Relaxed structures from a DFT study of gaseous AlMe2(OiPr); name: isopropoxodimethylaluminium (DMAI)

They can include metastable forms and fragments. An ion may have rearranged or come apart. Learned potentials proposed many of the starting structures.

The neutral form of AlMe2(OiPr) (1 Al, 5 C, 13 H and 1 O atoms, singlet), relaxed in ωB97X-D3(BJ):
20
pbc="F F F"
Al -1.326 0.458 0.407
C -3.2 0.135 0.001
H -3.736 -0.251 0.886
H -3.331 -0.592 -0.816
H -3.713 1.069 -0.288
C -0.681 1.719 1.748
H -1.503 2.237 2.269
H -0.036 2.493 1.295
H -0.068 1.214 2.515
C 1.814 -0.007 -1.745
C 1.237 -0.42 -0.394
C 1.733 -1.795 0.044
O -0.177 -0.436 -0.476
H 2.915 0.023 -1.714
H 1.448 0.99 -2.034
H 1.503 -0.724 -2.521
H 1.561 0.323 0.363
H 1.31 -2.065 1.024
H 1.419 -2.558 -0.687
H 2.832 -1.815 0.122

The cation of AlMe2(OiPr) (1 Al, 5 C, 13 H and 1 O atoms, charge +1, doublet), relaxed in ωB97X-D3(BJ):
20
pbc="F F F"
Al -1.202 0.645 0.329
C -2.954 1.429 0.121
H -3.708 0.637 -0.005
H -2.922 2.062 -0.781
H -3.21 2.04 0.999
C -1.265 -0.441 2.245
H -2.329 -0.522 2.491
H -0.67 0.292 2.808
H -0.743 -1.342 1.895
C 1.529 -0.325 -2.193
C 1.589 0.103 -0.737
C 2.103 -0.984 0.194
O 0.274 0.502 -0.315
H 2.539 -0.571 -2.553
H 1.128 0.482 -2.824
H 0.896 -1.22 -2.311
H 2.218 1.002 -0.639
H 2.118 -0.639 1.239
H 1.478 -1.889 0.117
H 3.131 -1.263 -0.081

The anion of AlMe2(OiPr) (1 Al, 5 C, 13 H and 1 O atoms, charge -1, doublet), relaxed in ωB97X-D3(BJ):
20
pbc="F F F"
Al 0.251 0.21 1.561
C -0.936 -0.615 2.942
H -1.988 -0.591 2.592
H -0.676 -1.67 3.141
H -0.89 -0.072 3.903
C -0.222 2.125 1.173
H 0.394 2.568 0.37
H -0.094 2.758 2.07
H -1.284 2.198 0.862
C 1.329 -1.604 -1.803
C 0.654 -0.397 -1.144
C -0.432 0.195 -2.05
O 0.113 -0.773 0.086
H 2.116 -1.997 -1.141
H 1.782 -1.341 -2.776
H 0.586 -2.404 -1.963
H 1.436 0.385 -1.009
H -0.889 1.072 -1.565
H -1.225 -0.554 -2.22
H -0.024 0.507 -3.029
